Relaxed structures from a DFT study of Fe on Si's site at the perfect screw dislocation in Si (Fd-3m)

They can include metastable forms and reference structures, such as a clean host or a free molecule. Learned potentials proposed many of the starting structures, and made any amorphous part.

The defect in the dipole's cell (FeSi575, net moment 2 μB), relaxed in r2SCAN:
576
Lattice="20.3435 -18.8596 1.9249 19.8426 18.8596 -1.9245 0 0 15.3992" pbc="T T T"
Si 28.896 9.825 -0.967
Si 26.66 9.091 -0.751
Si 13.283 8.969 -0.685
Si 24.45 5.947 -0.563
Si 13.281 6.613 -0.621
Si 15.503 9.774 -0.551
Si 24.412 13.01 -0.581
Si 17.77 5.876 -0.459
Si 19.989 6.681 -0.452
Si 19.976 9.038 -0.496
Si 22.2 9.838 -0.542
Si 15.499 12.133 -0.518
Si 22.19 12.199 -0.488
Si 17.719 12.934 -0.446
Si 17.803 3.521 -0.315
Si 17.695 15.289 -0.316
Si 19.907 16.103 -0.295
Si 20.184 -0.388 0.041
Si 15.748 0.367 -0.015
Si 22.434 0.418 0.04
Si 39.049 0.383 0.007
Si 19.843 18.455 -0.048
Si 13.581 -0.449 0.057
Si 5.594 0.44 0.08
Si 28.777 0.58 0.19
Si 24.637 -3.486 0.431
Si 13.511 -2.807 0.365
Si 5.486 2.785 0.359
Si 34.522 3.474 0.378
Si 32.302 2.655 0.495
Si 11.324 -3.697 0.645
Si 26.804 -2.559 0.634
Si 7.719 3.508 0.611
Si 11.312 -6.015 0.717
Si 7.711 5.883 0.709
Si 30.032 6.69 0.826
Si 29.139 -9.028 0.928
Si 29.133 -6.66 0.854
Si 30.031 9.044 0.91
Si 9.059 -6.678 1.037
Si 9.922 9.02 0.979
Si 27.783 6.041 1.136
Si 9.925 6.655 1.056
Si 31.347 -5.889 1.193
Si 27.773 3.734 1.183
Si 12.158 9.766 1.196
Si 25.549 9.85 1.228
Si 31.331 -3.511 1.29
Si 25.546 12.215 1.294
Si 6.764 -2.663 1.377
Si 12.209 2.681 1.355
Si 25.655 2.696 1.356
Si 14.412 5.847 1.35
Si 16.636 6.646 1.44
Si 23.338 6.688 1.389
Si 16.626 9.003 1.39
Si 23.326 9.052 1.365
Si 18.848 9.805 1.428
Si 14.373 12.916 1.393
Si 4.544 -3.486 1.496
Si 33.565 -2.795 1.533
Si 14.431 3.489 1.497
Si 21.114 5.895 1.476
Si 18.837 12.161 1.472
Si 21.056 12.965 1.46
Si 10.292 -0.547 1.607
Si 18.932 2.734 1.642
Si 21.147 3.538 1.611
Si 21.026 15.32 1.601
Si 33.435 -0.451 1.811
Si 2.192 0.415 1.905
Si 12.412 0.357 1.889
Si 19.018 0.384 1.921
Si 35.671 0.359 1.91
Si 16.804 -0.428 1.964
Si 23.644 -0.36 2.029
Si 6.677 -0.339 2.027
Fe 25.854 0.423 1.96
Si 19.153 -16.124 2.176
Si 21.365 -15.308 2.2
Si 21.299 -3.534 2.235
Si 16.841 -2.781 2.196
Si 21.345 -12.953 2.333
Si 19.095 -6.697 2.347
Si 14.627 -3.583 2.296
Si 23.512 -2.713 2.309
Si 35.646 2.703 2.256
Si 4.36 3.573 2.285
Si 16.881 -12.218 2.369
Si 23.564 -12.151 2.411
Si 16.877 -9.859 2.423
Si 23.563 -9.794 2.448
Si 19.099 -9.054 2.385
Si 14.638 -5.938 2.422
Si 21.316 -5.89 2.365
Si 14.657 -13.022 2.454
Si 25.783 -6.633 2.531
Si 10.157 -2.771 2.513
Si 31.127 3.467 2.534
Si 12.421 -9.08 2.616
Si 25.782 -8.988 2.589
Si 12.423 -6.733 2.628
Si 28.016 -3.489 2.617
Si 28.013 -5.861 2.717
Si 28.554 0.568 2.689
Si 8.815 2.869 2.659
Si 31.142 5.838 2.677
Si 8.712 0.562 2.934
Si 28.893 9.827 2.89
Si 7.936 -5.865 3.03
Si 28.866 2.854 3.034
Si 11.059 5.852 3.049
Si 32.5 -6.742 3.113
Si 26.671 6.704 3.129
Si 26.663 9.065 3.129
Si 7.948 -3.496 3.152
Si 30.216 -2.761 3.235
Si 11.064 3.485 3.187
Si 13.284 6.638 3.234
Si 13.275 9.001 3.17
Si 24.475 5.842 3.274
Si 19.974 9.029 3.349
Si 15.503 9.783 3.298
Si 22.197 9.83 3.301
Si 15.492 12.14 3.329
Si 24.409 12.999 3.258
Si 34.701 -3.587 3.446
Si 24.515 3.441 3.357
Si 17.763 5.868 3.386
Si 19.985 6.671 3.389
Si 22.189 12.19 3.356
Si 17.713 12.941 3.404
Si 36.915 -2.785 3.548
Si 3.393 -2.719 3.479
Si 15.573 2.7 3.479
Si 22.274 2.733 3.545
Si 17.791 3.511 3.526
Si 17.687 15.297 3.536
Si 19.9 16.106 3.559
Si 3.239 -0.378 3.819
Si 36.857 -0.431 3.777
Si 15.621 0.357 3.836
Si 22.353 0.384 3.831
Si 32.376 0.356 3.831
Si 39.068 0.382 3.83
Si 19.824 18.457 3.824
Si 26.581 -0.572 3.871
Si 13.392 -0.456 3.936
Si 20.144 -0.414 3.863
Si 5.406 0.436 3.899
Si 22.492 -16.095 4.099
Si 18.023 -15.349 4.133
Si 17.955 -3.572 4.138
Si 20.167 -2.763 4.123
Si 30.202 -0.521 4.096
Si 13.494 -2.801 4.213
Si 5.473 2.794 4.211
Si 34.502 3.482 4.239
Si 18.002 -12.992 4.273
Si 24.686 -12.934 4.339
Si 20.222 -12.186 4.268
Si 20.216 -9.829 4.312
Si 15.756 -6.728 4.335
Si 22.43 -6.674 4.315
Si 17.975 -5.927 4.264
Si 24.633 -3.53 4.284
Si 13.531 -12.248 4.425
Si 15.755 -9.086 4.364
Si 22.438 -9.03 4.36
Si 24.654 -5.884 4.424
Si 32.273 2.682 4.374
Si 26.91 -12.153 4.513
Si 13.536 -9.892 4.495
Si 26.909 -9.798 4.53
Si 11.261 -3.524 4.46
Si 26.885 -2.805 4.492
Si 7.659 3.684 4.499
Si 11.267 -5.899 4.553
Si 7.67 6.003 4.576
Si 29.14 -6.683 4.711
Si 30.016 6.645 4.671
Si 29.137 -9.043 4.776
Si 9.928 9.027 4.834
Si 30.018 9.01 4.753
Si 9.051 -6.669 4.896
Si 9.923 6.668 4.902
Si 31.391 -6.014 5.023
Si 27.802 5.87 5.011
Si 31.399 -3.693 5.092
Si 27.804 3.49 5.101
Si 12.157 9.78 5.073
Si 25.534 9.866 5.071
Si 25.531 12.222 5.145
Si 6.772 -2.696 5.197
Si 12.218 2.653 5.233
Si 14.411 5.835 5.197
Si 23.339 6.66 5.208
Si 16.626 9.001 5.237
Si 23.326 9.032 5.195
Si 4.55 -3.503 5.334
Si 25.584 2.739 5.347
Si 14.439 3.472 5.349
Si 21.111 5.891 5.317
Si 16.635 6.641 5.288
Si 18.85 9.804 5.274
Si 18.84 12.162 5.317
Si 14.376 12.917 5.252
Si 21.062 12.969 5.304
Si 33.583 -2.808 5.374
Si 21.141 3.536 5.444
Si 21.036 15.326 5.445
Si 8.693 0.532 5.457
Si 18.924 2.731 5.48
Si 6.573 -0.372 5.733
Si 33.596 -0.448 5.654
Si 18.995 0.38 5.732
Si 35.78 0.359 5.745
Si 16.798 -0.434 5.762
Si 23.43 -0.392 5.813
Si 2.19 0.413 5.802
Si 25.65 0.409 5.757
Si 12.308 0.327 5.881
Si 19.159 -16.128 6.02
Si 21.372 -15.318 6.046
Si 16.829 -2.785 6.035
Si 14.617 -3.593 6.14
Si 21.286 -3.542 6.084
Si 23.503 -2.735 6.147
Si 35.662 2.7 6.093
Si 4.356 3.57 6.142
Si 21.349 -12.963 6.181
Si 16.875 -12.218 6.221
Si 19.095 -9.057 6.238
Si 19.088 -6.701 6.201
Si 21.308 -5.897 6.217
Si 14.652 -13.02 6.315
Si 23.569 -12.163 6.263
Si 16.873 -9.86 6.275
Si 23.561 -9.808 6.299
Si 14.632 -5.949 6.262
Si 12.406 -9.092 6.438
Si 25.789 -9.033 6.438
Si 12.409 -6.733 6.429
Si 25.782 -6.676 6.386
Si 8.825 2.755 6.366
Si 31.113 3.483 6.42
Si 28.025 -3.571 6.499
Si 10.166 -2.881 6.506
Si 31.131 5.851 6.541
Si 28.014 -5.92 6.594
Si 30.309 -0.579 6.645
Si 28.891 9.813 6.733
Si 10.274 -0.576 6.785
Si 7.918 -5.863 6.888
Si 30.26 -2.886 6.945
Si 11.043 5.852 6.896
Si 26.654 6.719 6.935
Si 32.498 -6.724 7.009
Si 7.917 -3.497 7.03
Si 11.034 3.481 7.012
Si 13.282 8.969 7.016
Si 26.657 9.069 6.95
Si 28.906 2.753 7.056
Si 24.443 5.911 7.143
Si 13.282 6.613 7.079
Si 15.503 9.774 7.148
Si 22.203 9.828 7.138
Si 24.412 13.008 7.115
Si 17.77 5.875 7.235
Si 19.991 6.676 7.236
Si 19.977 9.034 7.197
Si 15.498 12.133 7.18
Si 22.191 12.191 7.2
Si 34.7 -3.588 7.299
Si 3.411 -2.72 7.32
Si 15.589 2.707 7.335
Si 24.453 3.554 7.26
Si 17.718 12.934 7.252
Si 36.911 -2.783 7.407
Si 22.239 2.758 7.399
Si 17.802 3.52 7.375
Si 17.693 15.29 7.383
Si 19.906 16.104 7.403
Si 32.359 0.32 7.546
Si 19.838 18.456 7.644
Si 3.368 -0.377 7.676
Si 20.071 -0.408 7.707
Si 36.845 -0.432 7.66
Si 15.746 0.365 7.675
Si 22.269 0.409 7.675
Si 39.043 0.384 7.696
Si 13.579 -0.45 7.751
Si 26.656 -0.392 7.761
Si 5.594 0.44 7.78
Si 22.486 -16.094 7.959
Si 18.032 -15.343 7.976
Si 17.942 -3.567 7.984
Si 20.152 -2.758 7.968
Si 28.767 0.537 7.994
Si 18.007 -12.989 8.119
Si 20.226 -12.184 8.113
Si 17.963 -5.924 8.114
Si 24.639 -3.518 8.129
Si 13.507 -2.809 8.063
Si 5.487 2.785 8.06
Si 34.518 3.468 8.077
Si 24.688 -12.935 8.2
Si 20.219 -9.829 8.16
Si 15.749 -9.083 8.215
Si 22.44 -9.027 8.208
Si 15.744 -6.726 8.186
Si 22.433 -6.671 8.164
Si 32.298 2.647 8.193
Si 13.521 -12.231 8.279
Si 13.521 -9.867 8.343
Si 24.656 -5.875 8.265
Si 11.322 -3.701 8.344
Si 26.86 -2.713 8.291
Si 7.72 3.507 8.313
Si 26.904 -12.136 8.414
Si 26.908 -9.787 8.413
Si 11.308 -6.02 8.415
Si 7.712 5.881 8.413
Si 30.015 6.674 8.531
Si 29.146 -9.051 8.641
Si 29.149 -6.694 8.578
Si 30.022 9.032 8.611
Si 9.056 -6.687 8.736
Si 9.923 9.02 8.697
Si 27.763 6.007 8.849
Si 9.925 6.654 8.765
Si 31.359 -5.904 8.893
Si 27.749 3.688 8.92
Si 12.161 9.763 8.9
Si 25.547 9.852 8.922
Si 31.354 -3.529 8.987
Si 14.415 5.847 9.05
Si 25.546 12.216 8.99
Si 6.763 -2.665 9.075
Si 12.213 2.68 9.056
Si 16.64 6.644 9.138
Si 23.324 6.709 9.074
Si 16.628 9.002 9.088
Si 23.32 9.065 9.054
Si 18.85 9.803 9.125
Si 14.376 12.914 9.097
Si 4.543 -3.488 9.194
Si 33.582 -2.801 9.231
Si 25.566 2.792 9.197
Si 14.435 3.488 9.197
Si 21.106 5.904 9.174
Si 18.837 12.16 9.17
Si 21.057 12.962 9.152
Si 10.298 -0.546 9.309
Si 18.918 2.736 9.339
Si 21.128 3.548 9.309
Si 21.025 15.318 9.297
Si 33.462 -0.455 9.49
Si 23.33 -0.385 9.649
Si 2.188 0.416 9.6
Si 12.42 0.357 9.592
Si 18.982 0.387 9.621
Si 25.488 0.439 9.563
Si 35.689 0.36 9.597
Si 16.781 -0.43 9.666
Si 6.677 -0.34 9.727
Si 19.152 -16.123 9.872
Si 21.364 -15.308 9.898
Si 21.276 -3.542 9.927
Si 16.834 -2.783 9.896
Si 21.345 -12.953 10.032
Si 19.086 -6.702 10.046
Si 14.621 -3.587 9.995
Si 23.485 -2.727 9.983
Si 35.654 2.704 9.951
Si 4.36 3.574 9.985
Si 16.878 -12.222 10.068
Si 23.564 -12.151 10.112
Si 16.873 -9.863 10.122
Si 23.564 -9.793 10.149
Si 19.095 -9.059 10.085
Si 14.632 -5.942 10.122
Si 21.304 -5.896 10.062
Si 14.654 -13.027 10.154
Si 25.788 -6.632 10.236
Si 10.16 -2.771 10.213
Si 31.156 3.488 10.236
Si 12.414 -9.088 10.317
Si 25.783 -8.987 10.291
Si 12.418 -6.74 10.328
Si 28.036 -3.498 10.326
Si 28.023 -5.865 10.429
Si 8.817 2.867 10.36
Si 31.154 5.853 10.38
Si 28.806 0.571 10.503
Si 8.714 0.56 10.633
Si 28.895 9.836 10.589
Si 7.936 -5.865 10.728
Si 32.503 -6.745 10.819
Si 28.909 2.879 10.76
Si 11.063 5.849 10.753
Si 26.662 6.729 10.831
Si 26.664 9.083 10.828
Si 7.949 -3.496 10.851
Si 30.248 -2.772 10.929
Si 11.067 3.482 10.889
Si 13.287 6.637 10.935
Si 13.278 9 10.874
Si 24.438 5.948 10.997
Si 19.973 9.032 11.05
Si 15.506 9.782 11
Si 22.193 9.839 10.996
Si 15.494 12.139 11.033
Si 24.408 13.002 10.954
Si 24.448 3.599 11.104
Si 17.763 5.869 11.089
Si 19.983 6.675 11.093
Si 22.187 12.196 11.053
Si 17.715 12.94 11.105
Si 34.704 -3.589 11.152
Si 3.391 -2.718 11.177
Si 15.575 2.7 11.182
Si 17.792 3.512 11.232
Si 17.687 15.297 11.239
Si 36.918 -2.785 11.25
Si 22.246 2.772 11.255
Si 19.901 16.104 11.259
Si 26.776 -0.334 11.404
Si 3.235 -0.378 11.516
Si 36.866 -0.431 11.473
Si 32.501 0.362 11.54
Si 39.075 0.383 11.527
Si 19.822 18.455 11.525
Si 13.4 -0.454 11.644
Si 20.101 -0.4 11.574
Si 5.404 0.436 11.597
Si 15.631 0.36 11.552
Si 22.283 0.423 11.552
Si 22.492 -16.094 11.797
Si 18.029 -15.346 11.831
Si 17.955 -3.567 11.837
Si 20.165 -2.751 11.822
Si 30.386 -0.545 11.817
Si 13.498 -2.799 11.916
Si 5.472 2.794 11.91
Si 34.524 3.492 11.937
Si 18.006 -12.988 11.972
Si 24.687 -12.931 12.039
Si 20.226 -12.18 11.967
Si 20.22 -9.822 12.012
Si 15.757 -6.723 12.035
Si 22.438 -6.657 12.012
Si 17.975 -5.922 11.965
Si 24.635 -3.482 11.968
Si 13.541 -12.238 12.125
Si 15.759 -9.08 12.063
Si 22.443 -9.016 12.058
Si 24.66 -5.846 12.114
Si 26.848 -2.646 12.093
Si 32.304 2.688 12.067
Si 26.91 -12.149 12.214
Si 13.541 -9.885 12.195
Si 26.909 -9.793 12.233
Si 11.264 -3.521 12.16
Si 7.659 3.684 12.197
Si 11.27 -5.896 12.253
Si 7.671 6.003 12.275
Si 29.131 -6.654 12.432
Si 30.026 6.664 12.369
Si 29.131 -9.024 12.489
Si 9.927 9.03 12.534
Si 30.025 9.026 12.453
Si 9.053 -6.662 12.596
Si 9.923 6.67 12.602
Si 31.392 -6.013 12.73
Si 27.808 5.907 12.706
Si 31.394 -3.695 12.806
Si 27.814 3.537 12.792
Si 12.156 9.782 12.775
Si 25.532 9.883 12.771
Si 25.532 12.234 12.844
Si 6.773 -2.695 12.895
Si 12.221 2.65 12.934
Si 14.413 5.834 12.898
Si 23.318 6.72 12.931
Si 16.628 9.001 12.939
Si 23.315 9.074 12.908
Si 4.55 -3.501 13.031
Si 25.576 2.829 13.018
Si 21.106 5.905 13.028
Si 16.636 6.641 12.991
Si 18.851 9.805 12.977
Si 18.842 12.162 13.018
Si 14.376 12.918 12.955
Si 21.063 12.968 13.006
Si 33.584 -2.808 13.081
Si 14.441 3.471 13.052
Si 21.037 15.326 13.146
Si 8.693 0.531 13.155
Si 18.926 2.736 13.193
Si 21.137 3.548 13.169
Si 25.656 0.493 13.288
Si 6.571 -0.371 13.431
Si 33.66 -0.449 13.378
Si 16.82 -0.427 13.486
Si 23.46 -0.359 13.478
Si 2.189 0.413 13.502
Si 19.025 0.389 13.477
Si 35.825 0.363 13.459
Si 12.31 0.326 13.585
Si 19.162 -16.125 13.719
Si 21.375 -15.314 13.745
Si 16.839 -2.778 13.741
Si 14.625 -3.587 13.842
Si 21.296 -3.523 13.781
Si 23.509 -2.702 13.838
Si 35.673 2.704 13.796
Si 4.356 3.572 13.84
Si 21.353 -12.957 13.88
Si 16.886 -12.208 13.921
Si 19.102 -9.046 13.937
Si 19.097 -6.689 13.899
Si 21.316 -5.881 13.914
Si 14.665 -13.01 14.014
Si 23.572 -12.153 13.961
Si 16.881 -9.851 13.975
Si 23.566 -9.795 13.998
Si 14.638 -5.941 13.964
Si 12.413 -9.081 14.138
Si 25.792 -9.01 14.134
Si 12.414 -6.724 14.13
Si 25.784 -6.645 14.077
Si 8.824 2.754 14.064
Si 31.146 3.501 14.105
Si 27.964 -3.413 14.178
Si 10.168 -2.879 14.206
Si 31.147 5.867 14.234
Si 27.987 -5.812 14.286
Si 30.373 -0.566 14.324
Si 10.273 -0.574 14.484
Si 7.92 -5.857 14.588
Si 30.239 -2.861 14.646
Si 11.043 5.848 14.592
Si 26.661 6.749 14.631
Si 32.495 -6.721 14.716
Si 7.919 -3.493 14.73
Si 28.94 2.806 14.727
Si 11.033 3.479 14.709
Si 24.469 3.601 14.95
Si 34.696 -3.587 15.007
Si 3.412 -2.72 15.02
Si 15.591 2.708 15.039
Si 36.909 -2.783 15.111
Si 22.273 2.76 15.106
Si 32.394 0.333 15.248
Si 26.634 -0.202 15.323
Si 3.367 -0.377 15.376
Si 36.855 -0.433 15.381
Si 22.486 -16.093 15.659
Si 18.04 -15.338 15.678
Si 17.963 -3.553 15.686
Si 20.18 -2.743 15.677
Si 18.013 -12.983 15.82
Si 20.232 -12.177 15.813
Si 17.976 -5.911 15.815
Si 24.689 -12.931 15.898
Si 20.225 -9.82 15.86
Si 15.758 -9.073 15.914
Si 22.446 -9.014 15.906
Si 15.755 -6.715 15.886
Si 22.442 -6.655 15.862
Si 13.534 -12.218 15.976
Si 13.531 -9.855 16.042
Si 24.664 -5.849 15.961
Si 26.904 -12.13 16.11
Si 26.907 -9.779 16.106
